Relaxed crystal structures

LuGaO3 (R-3c), relaxed in r2SCAN:
{"group": "R-3c", "cell": {"a": 5.427, "c": 15.342}, "sites": [["Lu", "6b", 0, 0, 0], ["Ga", "6a", 0, 0, 0.25], ["O", "18e", 0.33, 0, 0.25]]}

ZnTiO3 (C2/m), relaxed in r2SCAN:
{"group": "C2/m", "cell": {"a": 10.227, "b": 5.943, "c": 14.564, "beta": 88.44}, "sites": [["Ti", "2a", 0, 0, 0], ["Ti", "4i", 0.6864, 0, 0.3292], ["Ti", "2d", 0, 0.5, 0.5], ["Ti", "8j", 0.9228, 0.2526, 0.8341], ["Zn", "4f", 0.25, 0.25, 0.5], ["Zn", "4i", 0.0093, 0, 0.3706], ["Zn", "4i", 0.6753, 0, 0.7046], ["Zn", "4i", 0.3417, 0, 0.0388], ["O", "4i", 0.0127, 0, 0.2364], ["O", "4i", 0.6603, 0, 0.572], ["O", "4i", 0.3475, 0, 0.905], ["O", "4i", 0.1545, 0, 0.0835], ["O", "4i", 0.8235, 0, 0.4078], ["O", "4i", 0.4924, 0, 0.7571], ["O", "8j", 0.9365, 0.2353, 0.0822], ["O", "8j", 0.5835, 0.2194, 0.4164], ["O", "8j", 0.2738, 0.2408, 0.7488]]}
